Relaxed structures from a DFT study of the reaction Si-O + H2O → Si-OH + H-O of one molecule with one Si-O bond in porous organosilicate glass (SiCOH) with two methyl groups to three Si (modelled as Si27C18O45H54)

They can include metastable forms, forms that only their symmetry keeps from distorting, and reference structures, such as a clean host or a free molecule. Many lattices were held, and may come from another functional. Learned potentials proposed many of the starting structures, and made any amorphous part.

A cell of the film after the gas was taken out (18 C, 54 H, 45 O and 27 Si atoms), relaxed in r2SCAN+rVV10:
144
Lattice="12.8993 0.5674 -0.1927 0.5635 13.8189 0.6323 -0.2116 0.6282 13.1266" pbc="T T T"
Si 7.617 0.359 0.164
O 0.848 2.922 0.42
O 10.182 6.683 0.539
H 3.873 0.436 0.574
C 7.642 2.113 0.705
H 6.637 2.527 0.829
O 1.116 12.29 0.771
O 7.033 10.707 0.983
O 9.648 13.5 1.01
O 1.987 6.097 1.194
O 11.001 11.333 1.626
O 7.092 13.299 1.633
O 0.818 0.618 1.674
H 8.167 2.205 1.662
Si 0.525 2.192 1.817
H 4.329 11.83 1.803
O 12.433 6.652 1.926
O 11.877 3.048 2.036
Si 10.807 6.622 2.041
Si 10.658 12.856 2.092
O 12.025 13.704 2.136
Si 6.749 11.79 2.159
Si 0.741 12.942 2.212
H 0.945 8.829 2.275
Si 1.08 6.412 2.508
O 10.398 5.175 2.69
H 10.523 8.96 2.747
C 4.989 11.696 2.667
O 1.48 2.803 2.982
H 9.063 8.013 3.062
C 10.158 7.986 3.084
C 1.276 8.147 3.066
H 4.77 10.719 3.109
Si 11.207 3.902 3.251
H 2.319 8.374 3.307
O 7.75 11.439 3.398
H 2.417 11.601 3.404
H 4.755 12.466 3.408
H 7.266 2.849 3.646
H 0.795 10.925 3.575
C 1.366 11.858 3.554
O 9.99 12.849 3.562
O 1.548 5.38 3.682
H 5.656 2.224 4.046
H 0.672 8.342 3.958
O 10.189 2.967 4.075
H 10.469 7.844 4.125
Si 1.148 3.89 4.154
O 12.434 4.381 4.223
Si 8.714 12.266 4.414
C 6.638 2.477 4.46
H 1.264 12.337 4.531
H 12.599 1.159 4.615
H 11.876 13.827 4.82
H 2.419 0.532 5.038
O 7.855 13.523 4.984
H 6.497 3.299 5.171
Si 7.401 1.024 5.294
Si 10.397 1.953 5.347
H 9.861 10.32 5.363
O 1.954 3.529 5.491
O 8.97 1.263 5.641
C 12.238 14.504 5.597
H 3.932 1.062 5.795
C 9.331 11.189 5.765
C 2.872 0.861 5.979
H 8.51 10.831 6.393
H 10.025 11.745 6.404
H 12.493 13.921 6.487
Si 2.021 2.355 6.63
O 10.802 2.84 6.643
O 6.651 0.723 6.704
H 12.301 5.513 6.774
O 0.5 1.979 7.059
H 3.374 13.855 7.329
Si 12.086 3.21 7.564
H 8.063 3.305 7.85
C 12.27 5.032 7.757
O 2.775 3.002 7.911
Si 6.602 1.345 8.204
H 11.436 5.463 8.32
O 5.207 2.151 8.372
H 11.906 12.411 8.434
H 8.968 1.961 8.544
H 0.294 4.705 8.486
C 8.005 2.48 8.567
O 11.847 2.468 8.995
Si 3.831 2.63 9.083
H 10.28 12.374 9.149
C 11.308 12.719 9.298
H 11.305 13.814 9.332
H 4.451 4.956 9.511
H 7.871 2.905 9.568
O 7.184 13.9 9.863
O 3.226 1.39 9.951
C 4.121 4.115 10.129
H 9.484 5.862 10.202
Si 12.055 2.653 10.588
H 3.206 4.415 10.649
O 12.254 10.405 10.708
Si 12.015 12.022 10.838
H 4.897 3.929 10.88
H 8.441 7.098 10.918
O -0.021 3.484 11.004
H 9.788 3.446 11.107
C 9.119 6.273 11.149
H 3.589 7.359 11.068
H 7.361 9.146 11.095
H 9.922 1.69 11.297
O 0.081 0.899 11.364
O 0.544 12.137 11.399
Si 6.944 13.536 11.408
C 10.438 2.643 11.465
O 11.294 8.07 11.482
O 7.048 0.882 11.703
H 8.539 5.496 11.658
O 7.63 12.109 11.704
H 5.811 9.567 11.83
O 5.369 13.433 11.756
Si 12.281 9.286 11.882
Si 4.021 14.327 11.932
O 1.21 5.589 11.984
C 6.869 9.389 12.041
O 10.995 12.245 12.108
O 2.812 13.252 12.092
Si 10.509 6.836 12.206
C 3.541 7.22 12.152
Si 0.123 4.439 12.298
O 0.88 8.191 12.314
Si 1.22 13.257 12.343
H 4.191 6.382 12.417
H 10.568 2.762 12.547
O 11.578 5.634 12.459
H 3.936 8.122 12.629
H 4.417 2.295 12.683
Si 1.823 6.921 12.708
H 6.952 8.525 12.707
C 3.558 1.62 12.764
H 2.656 2.238 12.831
Si 7.63 10.885 12.777
H 7.972 3.351 13.102
O 9.181 10.592 13.163
O 11.739 10 13.253
Si 10.657 11.215 13.322

A cell of the film with the gas or its products, at a minimum along the reaction's path (18 C, 56 H, 46 O and 27 Si atoms), relaxed in r2SCAN+rVV10:
147
Lattice="12.8993 0.5674 -0.1927 0.5635 13.8189 0.6323 -0.2116 0.6282 13.1266" pbc="T T T"
H 8.146 2.681 0.001
O 0.909 2.949 0.503
H 3.879 0.394 0.585
O 10.189 6.676 0.58
C 7.617 2.058 0.729
O 1.117 12.334 0.772
Si 8.186 14.124 0.816
H 6.605 2.454 0.857
O 7.003 10.637 0.981
O 9.661 13.469 1.042
O 1.98 6.091 1.223
O 11.071 11.336 1.645
O 7.102 13.227 1.637
O 0.837 0.633 1.718
H 8.143 2.155 1.685
Si 0.559 2.206 1.89
H 4.349 11.784 1.901
O 12.434 6.673 1.983
O 11.908 3.075 2.084
Si 10.808 6.633 2.086
Si 10.691 12.848 2.119
Si 6.774 11.717 2.172
Si 0.757 12.96 2.228
O 12.04 13.726 2.161
H 0.972 8.833 2.309
Si 1.087 6.416 2.546
O 10.41 5.188 2.748
C 5.034 11.635 2.743
H 10.514 8.976 2.75
O 1.498 2.791 3.082
H 9.05 8.038 3.068
C 10.143 8.008 3.102
C 1.309 8.15 3.096
H 4.818 10.657 3.184
Si 11.222 3.913 3.303
H 2.357 8.368 3.322
O 7.826 11.359 3.367
H 2.426 11.565 3.364
C 1.387 11.85 3.545
H 4.832 12.402 3.497
H 0.793 10.932 3.578
O 10.03 12.819 3.591
H 7.253 2.772 3.66
O 1.556 5.38 3.717
H 0.721 8.351 3.998
H 5.655 2.155 4.116
O 10.208 2.959 4.11
H 10.446 7.889 4.147
Si 1.157 3.905 4.23
O 12.441 4.391 4.288
Si 8.752 12.196 4.411
C 6.654 2.395 4.494
H 1.327 12.325 4.528
H 12.673 1.226 4.644
H 12.015 13.853 4.782
O 7.849 13.429 4.972
H 6.548 3.209 5.218
H 2.264 0.528 5.309
Si 7.433 0.926 5.284
Si 10.42 1.898 5.343
H 9.972 10.299 5.364
O 9.017 1.141 5.572
O 1.955 3.582 5.584
C 12.326 14.52 5.588
C 9.37 11.121 5.761
H 3.823 1.066 5.961
C 2.768 0.908 6.205
H 8.544 10.695 6.338
H 9.996 11.702 6.446
H 12.583 13.918 6.466
O 10.753 2.737 6.685
Si 1.983 2.467 6.781
H 11.966 5.552 6.758
O 0.459 2.189 7.246
O 7.288 14.436 7.345
Si 11.938 3.288 7.643
H 3.281 13.953 7.611
C 11.848 5.117 7.755
H 8.026 3.279 7.883
O 2.805 3.129 8.033
H 10.868 5.425 8.135
Si 6.611 1.273 8.192
O 5.186 2.051 8.273
H 12.622 5.546 8.399
H 11.923 12.412 8.448
H 8.955 1.943 8.563
C 7.98 2.44 8.585
H 2.213 5.027 8.685
Si 3.914 2.603 9.114
O 11.708 2.563 9.084
O 1.947 5.851 9.12
H 10.293 12.364 9.152
C 11.319 12.712 9.31
H 11.309 13.807 9.352
H 7.833 2.846 9.592
H 4.7 4.871 9.659
O 7.179 13.856 9.881
O 3.261 1.372 9.959
H 1.689 5.591 10.017
C 4.42 3.979 10.227
H 9.561 5.771 10.27
Si 12.037 2.673 10.66
O 12.252 10.39 10.72
H 5.285 3.673 10.827
H 3.616 4.261 10.914
H 8.48 7.008 10.927
Si 12.019 12.007 10.85
O -0.003 3.483 11.083
H 3.591 7.293 11.085
H 7.517 9.076 11.129
C 9.168 6.203 11.196
O 0.096 0.89 11.309
H 9.8 3.429 11.319
O 0.549 12.116 11.42
Si 6.951 13.486 11.427
H 9.968 1.672 11.468
O 11.294 8.056 11.511
C 10.477 2.629 11.632
H 8.591 5.431 11.716
O 7.624 12.052 11.716
H 5.921 9.422 11.804
O 5.376 13.399 11.778
Si 12.287 9.274 11.895
Si 4.035 14.302 11.943
O 1.259 5.575 12.011
C 6.979 9.302 12.055
O 10.999 12.235 12.12
O 2.815 13.241 12.086
C 3.558 7.234 12.178
Si 10.533 6.821 12.256
O 0.885 8.175 12.328
Si 1.224 13.257 12.336
Si 0.161 4.439 12.373
O 7.633 14.645 12.351
O 11.63 5.652 12.546
H 4.23 6.433 12.501
H 3.929 8.177 12.589
H 4.424 2.264 12.71
H 10.652 2.729 12.71
Si 1.846 6.929 12.741
H 7.084 8.45 12.732
C 3.566 1.588 12.781
Si 7.649 10.836 12.798
H 2.663 2.204 12.854
O 9.2 10.609 13.23
O 11.756 9.993 13.268
Si 10.684 11.215 13.349

A cell of the film with the gas or its products, at a minimum along the reaction's path (18 C, 56 H, 46 O and 27 Si atoms), relaxed in r2SCAN+rVV10:
147
Lattice="12.8993 0.5674 -0.1927 0.5635 13.8189 0.6323 -0.2116 0.6282 13.1266" pbc="T T T"
O 0.815 2.847 0.169
C 3.859 0.952 0.343
O 10.216 6.774 0.343
H 3.104 1.745 0.357
H 8.497 2.707 0.411
Si 7.709 0.402 0.489
H 4.838 1.424 0.462
H 6.84 2.655 1.038
C 7.808 2.146 1.052
H 3.691 0.311 1.212
O 1.884 6.141 1.181
O 9.733 13.506 1.208
O 7.553 10.791 1.421
O 11.235 11.4 1.595
Si 0.466 2.357 1.664
H 4.626 11.637 1.66
O 0.768 0.783 1.767
O 11.805 3.231 1.811
Si 10.71 6.736 1.895
O 12.335 6.824 1.913
O 7.232 13.356 2.035
H 8.202 2.2 2.074
H 1.011 8.962 2.092
Si 0.678 13.146 2.105
Si 10.744 12.809 2.255
H 2.485 11.5 2.39
O 10.285 5.285 2.521
Si 0.987 6.566 2.473
Si 6.909 11.82 2.501
O 12.043 13.742 2.471
H 10.323 9.061 2.613
C 5.104 11.543 2.64
O 1.403 3.143 2.72
H 8.849 8.095 2.75
C 9.935 8.075 2.883
C 1.25 8.315 2.939
H 4.902 10.537 3.023
C 1.618 11.83 2.963
Si 11.106 4.008 3.064
H 0.971 10.964 3.118
H 2.285 8.497 3.242
H 4.64 12.259 3.325
H 5.99 1.486 3.423
O 1.418 5.595 3.715
O 10.024 12.581 3.675
O 10.118 3.017 3.846
H 0.6 8.596 3.775
H 10.137 7.902 3.946
O 7.614 11.552 3.94
H 1.964 12.173 3.941
Si 1.029 4.059 4.016
O 12.314 4.492 4.05
H 0.704 0.628 4.393
H 2.468 0.658 4.375
C 5.718 1.397 4.479
H 4.959 0.613 4.57
H 5.257 2.335 4.807
Si 8.89 12.128 4.771
C 1.592 0.65 5.031
H 11.412 14.008 5.032
Si 9.919 2.289 5.298
O 1.793 3.52 5.314
H 9.907 9.963 5.296
Si 7.159 0.964 5.533
O 8.318 2.11 5.49
H 11.852 0.848 5.707
O 8.413 13.397 5.654
C 9.589 10.837 5.872
C 11.388 14.505 6.004
Si 1.608 2.11 6.151
H 2.172 13.547 6.254
H 12.274 5.81 6.428
H 10.458 11.221 6.415
O 10.471 3.292 6.452
H 8.848 10.511 6.608
H 10.908 13.831 6.719
O 0.176 2.219 6.921
O 6.665 0.798 7.075
O 2.848 1.944 7.161
Si 11.804 3.588 7.335
C 12.105 5.402 7.429
H 3.044 2.692 7.756
H 11.245 5.923 7.862
H 8.298 3.202 8.231
H 0.08 5.063 8.238
H 12.189 12.603 8.404
Si 6.634 1.431 8.567
O 5.355 2.428 8.768
O 11.517 2.955 8.813
H 9.067 1.745 8.852
C 8.172 2.369 8.929
H 10.533 12.501 9.044
O 3.227 3.864 9.112
C 11.546 12.862 9.251
H 11.519 13.956 9.317
H 2.379 3.988 9.561
H 8.133 2.771 9.947
Si 4.363 2.988 9.922
H 9.717 5.912 10.011
O 7.012 14.002 10.237
Si 12.066 2.894 10.328
H 8.656 7.202 10.596
O 12.478 10.527 10.626
O 0.154 1.056 10.703
O 3.581 1.772 10.66
H 5.726 4.894 10.674
O 0.078 3.684 10.752
Si 12.219 12.136 10.79
C 9.299 6.375 10.911
C 5.28 4.014 11.15
H 9.933 3.573 11.341
H 3.893 7.307 11.293
H 10.136 1.813 11.365
H 8.669 5.635 11.415
O 11.394 8.242 11.355
O 0.742 12.251 11.388
C 10.655 2.769 11.508
H 7.241 9.177 11.505
H 6.082 3.433 11.617
Si 12.454 9.388 11.777
Si 6.891 13.598 11.785
H 4.606 4.359 11.941
O 1.436 5.593 11.941
Si 10.626 6.973 12.032
O 7.608 12.176 12.013
O 11.17 12.329 12.044
O 7.031 0.948 12.053
Si 0.235 4.528 12.126
O 1.02 8.199 12.182
Si 1.169 13.586 12.191
O 11.744 5.818 12.308
O 5.35 13.461 12.275
C 3.689 7.291 12.368
O 2.763 13.607 12.405
C 6.93 9.454 12.517
H 5.852 9.636 12.495
Si 4.113 14.503 12.496
H 10.971 2.812 12.555
Si 1.924 6.954 12.714
H 4.34 6.545 12.832
H 3.957 8.269 12.778
O 9.415 10.654 13.131
Si 7.823 10.957 13.068
H 7.13 8.605 13.178
O 11.969 10.102 13.169
Si 10.876 11.309 13.277
O 0.415 13.56 13.624

A cell of the film after the reaction (18 C, 56 H, 46 O and 27 Si atoms), relaxed in r2SCAN+rVV10:
147
Lattice="12.8993 0.5674 -0.1927 0.5635 13.8189 0.6323 -0.2116 0.6282 13.1266" pbc="T T T"
O 0.802 2.845 0.169
C 3.857 0.942 0.344
O 10.205 6.792 0.333
H 3.095 1.727 0.366
H 8.491 2.703 0.413
Si 7.715 0.393 0.495
H 4.832 1.423 0.466
C 7.81 2.137 1.059
H 6.838 2.639 1.052
H 3.698 0.292 1.208
O 1.858 6.155 1.172
O 9.74 13.499 1.212
O 7.582 10.786 1.429
O 11.242 11.391 1.591
Si 0.454 2.367 1.668
H 4.647 11.61 1.66
O 0.762 0.795 1.781
O 11.793 3.238 1.814
Si 10.691 6.752 1.888
O 12.314 6.851 1.917
O 7.24 13.347 2.043
H 8.21 2.194 2.078
H 1.014 8.981 2.083
Si 0.687 13.154 2.105
Si 10.754 12.8 2.254
H 2.51 11.522 2.381
O 10.27 5.297 2.507
Si 0.969 6.586 2.467
Si 6.926 11.809 2.507
O 12.052 13.733 2.471
H 10.293 9.073 2.613
C 5.123 11.518 2.641
O 1.388 3.162 2.72
H 8.819 8.103 2.734
C 9.904 8.084 2.875
C 1.244 8.333 2.932
H 4.927 10.511 3.023
C 1.641 11.844 2.958
Si 11.091 4.024 3.06
H 1.003 10.971 3.113
H 2.28 8.507 3.237
H 4.652 12.231 3.325
H 5.992 1.45 3.42
O 1.403 5.615 3.709
O 10.037 12.571 3.676
O 10.102 3.037 3.845
H 0.594 8.62 3.765
H 10.099 7.907 3.938
O 7.627 11.543 3.948
H 1.986 12.189 3.937
Si 1.012 4.081 4.013
O 12.296 4.515 4.046
H 0.708 0.637 4.406
H 2.472 0.682 4.401
H 4.985 0.52 4.543
C 5.714 1.335 4.472
H 5.216 2.25 4.81
Si 8.909 12.113 4.776
C 1.591 0.672 5.05
H 11.398 14.013 5.034
Si 9.903 2.3 5.292
O 1.777 3.545 5.313
H 9.926 9.944 5.286
Si 7.162 0.939 5.531
O 8.302 2.103 5.473
H 11.852 0.876 5.686
O 8.438 13.377 5.668
C 9.617 10.818 5.866
C 11.384 14.523 5.999
Si 1.59 2.141 6.16
H 2.175 13.574 6.281
H 10.493 11.2 6.399
O 10.442 3.303 6.453
H 12.224 5.837 6.451
H 8.884 10.493 6.611
H 10.918 13.857 6.73
O 0.15 2.251 6.914
O 6.672 0.782 7.074
O 2.819 1.988 7.184
Si 11.773 3.603 7.339
C 12.052 5.419 7.447
H 3.013 2.738 7.779
H 11.181 5.925 7.877
H 12.918 5.654 8.073
H 8.297 3.202 8.229
H 12.188 12.609 8.399
Si 6.643 1.421 8.564
H 9.076 1.74 8.825
O 5.363 2.418 8.761
O 11.498 2.955 8.813
C 8.18 2.361 8.919
H 10.534 12.514 9.043
O 3.26 3.887 9.125
C 11.548 12.872 9.247
H 11.525 13.965 9.312
H 2.425 4.045 9.589
H 8.153 2.752 9.941
Si 4.387 2.989 9.924
H 9.716 5.913 10.008
O 7.023 13.996 10.24
Si 12.053 2.892 10.326
H 8.658 7.21 10.582
O 12.479 10.534 10.614
O 0.153 1.061 10.693
O 3.592 1.781 10.663
H 5.784 4.869 10.672
O 0.053 3.688 10.754
Si 12.221 12.142 10.785
C 9.297 6.383 10.903
C 5.328 3.996 11.149
H 3.902 7.252 11.3
O 11.399 8.243 11.346
H 10.124 1.801 11.356
H 9.926 3.561 11.359
H 8.663 5.648 11.409
O 0.743 12.255 11.389
C 10.647 2.752 11.51
H 7.231 9.168 11.517
H 6.126 3.401 11.606
Si 12.459 9.39 11.761
Si 6.898 13.592 11.787
H 4.669 4.349 11.948
O 1.421 5.592 11.94
Si 10.621 6.982 12.027
O 7.61 12.168 12.017
O 11.175 12.333 12.042
O 7.038 0.938 12.06
Si 0.218 4.528 12.128
O 1.028 8.203 12.156
Si 1.173 13.594 12.184
O 11.731 5.823 12.318
O 5.354 13.461 12.271
C 3.688 7.266 12.373
O 2.768 13.611 12.388
C 6.933 9.448 12.532
H 5.855 9.635 12.522
Si 4.119 14.503 12.491
H 10.968 2.779 12.556
Si 1.915 6.954 12.707
H 3.963 8.251 12.76
H 4.325 6.524 12.862
O 9.427 10.646 13.119
Si 7.834 10.95 13.071
H 7.137 8.601 13.193
O 11.984 10.105 13.158
Si 10.885 11.306 13.27
O 0.428 13.579 13.622

A cell of the film after the gas was taken out (18 C, 54 H, 45 O and 27 Si atoms), relaxed in r2SCAN+rVV10:
144
Lattice="12.8993 0.5674 -0.1927 0.5635 13.8189 0.6323 -0.2116 0.6282 13.1266" pbc="T T T"
H 8.194 2.693 0.024
O 0.859 2.895 0.452
H 3.879 0.421 0.615
O 10.19 6.673 0.573
C 7.651 2.081 0.751
O 1.121 12.285 0.807
Si 8.197 14.146 0.84
H 6.645 2.492 0.87
O 7.041 10.67 1.027
O 9.666 13.473 1.054
O 1.985 6.078 1.235
O 0.833 0.603 1.725
H 8.171 2.173 1.71
O 11.033 11.315 1.667
O 7.111 13.262 1.674
Si 0.537 2.178 1.855
H 4.344 11.807 1.856
O 12.432 6.648 1.972
O 11.887 3.032 2.068
Si 10.806 6.607 2.079
Si 10.677 12.834 2.137
Si 6.765 11.755 2.203
O 12.039 13.69 2.187
H 0.989 8.821 2.288
Si 0.755 12.928 2.255
Si 1.081 6.403 2.547
O 10.402 5.155 2.719
C 5.007 11.672 2.718
H 10.518 8.939 2.8
O 1.488 2.8 3.017
H 9.05 7.994 3.085
C 10.144 7.963 3.124
C 1.285 8.141 3.094
H 4.783 10.7 3.167
Si 11.212 3.883 3.283
H 2.322 8.356 3.367
O 7.769 11.4 3.439
H 2.431 11.565 3.422
H 4.781 12.449 3.456
H 0.803 10.909 3.616
C 1.386 11.835 3.587
O 10.004 12.819 3.604
H 7.271 2.828 3.694
O 1.546 5.375 3.725
H 0.657 8.354 3.965
H 5.664 2.203 4.104
O 10.197 2.945 4.106
Si 1.151 3.882 4.192
H 10.44 7.811 4.168
O 12.436 4.366 4.258
C 6.65 2.451 4.511
Si 8.726 12.238 4.454
H 12.608 1.155 4.601
H 1.304 12.316 4.566
H 11.9 13.788 4.863
O 7.857 13.495 5.011
H 2.406 0.522 5.071
H 6.516 3.268 5.229
Si 7.415 0.99 5.327
Si 10.41 1.921 5.37
H 9.883 10.308 5.429
O 1.955 3.521 5.53
C 12.267 14.489 5.617
O 8.99 1.217 5.658
H 3.923 1.044 5.827
C 9.342 11.176 5.818
C 2.862 0.848 6.013
H 8.519 10.819 6.444
H 10.026 11.747 6.456
H 12.556 13.931 6.513
O 6.679 0.685 6.744
Si 2.02 2.346 6.667
O 10.799 2.802 6.675
H 12.288 5.497 6.804
O 0.5 1.977 7.102
H 3.361 13.841 7.361
Si 12.074 3.194 7.598
C 12.217 5.018 7.786
O 2.786 2.985 7.946
H 8.029 3.309 7.905
Si 6.616 1.313 8.241
H 11.345 5.432 8.304
O 5.21 2.104 8.396
H 11.917 12.394 8.47
H 8.976 1.974 8.559
C 8.002 2.469 8.606
H 0.207 4.71 8.561
O 11.841 2.456 9.032
Si 3.845 2.606 9.113
H 10.293 12.362 9.188
C 11.322 12.704 9.335
H 11.322 13.799 9.367
H 4.508 4.924 9.526
H 7.873 2.873 9.617
O 7.207 13.872 9.904
O 3.232 1.379 9.994
C 4.161 4.094 10.149
H 9.516 5.826 10.243
Si 12.06 2.641 10.624
H 3.249 4.415 10.664
O 12.273 10.392 10.744
H 4.929 3.898 10.905
H 8.466 7.072 10.933
Si 12.03 12.008 10.875
O -0.022 3.475 11.038
H 3.616 7.339 11.123
H 7.396 9.113 11.141
H 9.794 3.424 11.161
C 9.141 6.249 11.181
H 9.935 1.667 11.344
O 0.097 0.891 11.393
O 0.557 12.128 11.436
Si 6.957 13.509 11.449
C 10.448 2.621 11.511
O 11.307 8.056 11.515
H 8.556 5.479 11.693
O 7.63 12.076 11.747
O 5.38 13.419 11.788
Si 12.297 9.27 11.915
H 5.842 9.506 11.885
O 1.232 5.565 12.025
Si 4.034 14.314 11.972
C 6.905 9.348 12.091
O 11.01 12.228 12.146
O 2.824 13.241 12.135
Si 10.524 6.823 12.243
C 3.558 7.199 12.206
Si 0.136 4.422 12.336
O 0.895 8.169 12.346
Si 1.231 13.249 12.38
O 7.629 14.669 12.378
O 11.597 5.627 12.505
H 4.205 6.358 12.476
H 10.585 2.737 12.593
H 4.456 2.261 12.728
Si 1.836 6.901 12.749
H 3.951 8.098 12.689
C 3.582 1.606 12.804
H 7.008 8.485 12.755
Si 7.645 10.855 12.822
H 2.693 2.243 12.865
O 9.199 10.582 13.213
O 11.758 9.983 13.288
Si 10.677 11.2 13.363

A cell of the film with the gas or its products, at a minimum along the reaction's path (18 C, 56 H, 46 O and 27 Si atoms), relaxed in r2SCAN+rVV10:
147
Lattice="12.8993 0.5674 -0.1927 0.5635 13.8189 0.6323 -0.2116 0.6282 13.1266" pbc="T T T"
O 0.749 2.83 0.403
O 10.131 6.664 0.495
H 4.031 0.593 0.649
H 8.479 2.552 0.74
O 1.079 12.298 0.841
O 7.102 10.6 1.123
Si 8.188 14.087 1.123
O 1.929 6.034 1.239
O 9.622 13.321 1.165
C 7.776 1.915 1.287
H 6.815 2.43 1.389
O 11.069 11.22 1.723
O 0.762 0.594 1.774
Si 0.441 2.168 1.834
O 12.357 6.622 1.927
H 4.357 11.707 1.935
O 7.074 13.164 1.862
O 11.789 3.009 2.046
Si 10.728 6.592 2.008
H 0.931 8.814 2.222
Si 10.671 12.713 2.235
H 8.185 1.783 2.295
Si 6.764 11.626 2.334
Si 0.72 12.907 2.304
O 12 13.618 2.276
Si 0.998 6.395 2.523
O 10.309 5.142 2.65
H 10.45 8.921 2.753
C 4.997 11.499 2.8
O 1.393 2.845 2.962
H 8.966 7.991 2.99
C 1.195 8.142 3.045
C 10.058 7.945 3.052
Si 11.113 3.881 3.246
H 4.754 10.498 3.17
H 2.225 8.349 3.351
H 2.456 11.633 3.491
H 0.876 10.854 3.602
O 7.75 11.265 3.58
C 1.389 11.821 3.622
H 4.76 12.221 3.588
O 1.445 5.399 3.736
O 9.995 12.667 3.702
H 0.539 8.368 3.892
H 5.625 1.831 3.955
H 7.072 2.851 3.994
O 10.098 2.957 4.087
H 10.327 7.775 4.1
Si 1.049 3.895 4.162
O 12.334 4.374 4.218
H 12.505 1.141 4.56
C 6.412 2.228 4.605
Si 8.735 12.086 4.584
H 1.234 12.264 4.609
H 2.298 0.527 4.867
H 11.782 13.777 4.88
O 7.878 13.331 5.184
H 5.934 2.88 5.345
Si 7.348 0.873 5.442
Si 10.326 1.945 5.359
O 1.852 3.494 5.486
H 9.939 10.158 5.496
C 12.166 14.495 5.605
H 3.813 0.99 5.66
O 8.906 1.256 5.671
C 2.75 0.793 5.829
C 9.38 11 5.914
H 8.564 10.602 6.525
H 12.467 13.961 6.512
Si 1.932 2.266 6.566
H 10.051 11.562 6.572
O 10.737 2.833 6.651
H 12.304 5.458 6.777
O 0.42 1.895 7.026
H 3.236 13.749 7.129
O 7.272 14.403 7.543
Si 12.04 3.161 7.562
H 7.875 3.405 7.575
O 2.722 2.851 7.842
C 12.257 4.977 7.759
Si 6.619 1.419 8.31
H 11.419 5.416 8.312
O 5.144 2.074 8.427
C 7.902 2.729 8.437
H 8.909 2.304 8.482
H 0.276 4.639 8.5
H 11.99 12.464 8.527
O 11.811 2.413 8.993
Si 3.757 2.632 9.063
H 4.246 5.011 9.201
H 10.366 12.361 9.241
H 7.733 3.332 9.336
C 11.383 12.734 9.398
H 11.344 13.827 9.454
C 3.964 4.237 9.923
O 3.15 1.484 10.054
H 9.572 6.061 10.051
O 7.375 14.15 10.141
H 3.019 4.537 10.389
Si 11.998 2.615 10.588
H 4.746 4.196 10.685
O 12.806 4.024 10.796
O 12.324 10.4 10.761
H 8.457 7.169 10.855
Si 12.108 12.017 10.92
C 9.149 6.339 11.023
H 7.375 9.385 11.001
H 9.696 3.366 11.102
H 3.638 7.206 11.155
H 9.885 1.615 11.299
O 0.031 0.877 11.393
H 8.572 5.485 11.387
C 10.375 2.584 11.456
O 6.86 3.844 11.547
O 11.335 8.055 11.485
O 0.651 12.113 11.475
Si 6.981 13.713 11.629
H 6.955 2.881 11.673
H 5.834 9.74 11.796
O 5.386 13.595 11.829
Si 12.33 9.252 11.906
O 7.662 12.293 11.95
O 6.994 1.032 12.037
O 1.178 5.522 12.024
C 6.895 9.541 11.972
Si 4.016 14.456 12.038
Si 10.491 6.833 12.166
C 3.557 7.075 12.238
O 11.105 12.234 12.208
Si 0.062 4.39 12.297
O 0.925 8.139 12.331
O 2.838 13.357 12.259
H 6.763 4.203 12.437
Si 1.236 13.279 12.428
H 10.51 2.711 12.537
O 11.527 5.608 12.454
H 4.163 6.208 12.517
H 6.983 8.616 12.55
H 4.429 2.48 12.686
H 3.979 7.96 12.723
Si 1.815 6.84 12.752
C 3.611 1.769 12.851
Si 7.676 10.943 12.858
H 2.692 2.347 12.991
O 9.233 10.602 13.176
O 11.78 9.939 13.288
Si 10.724 11.173 13.382
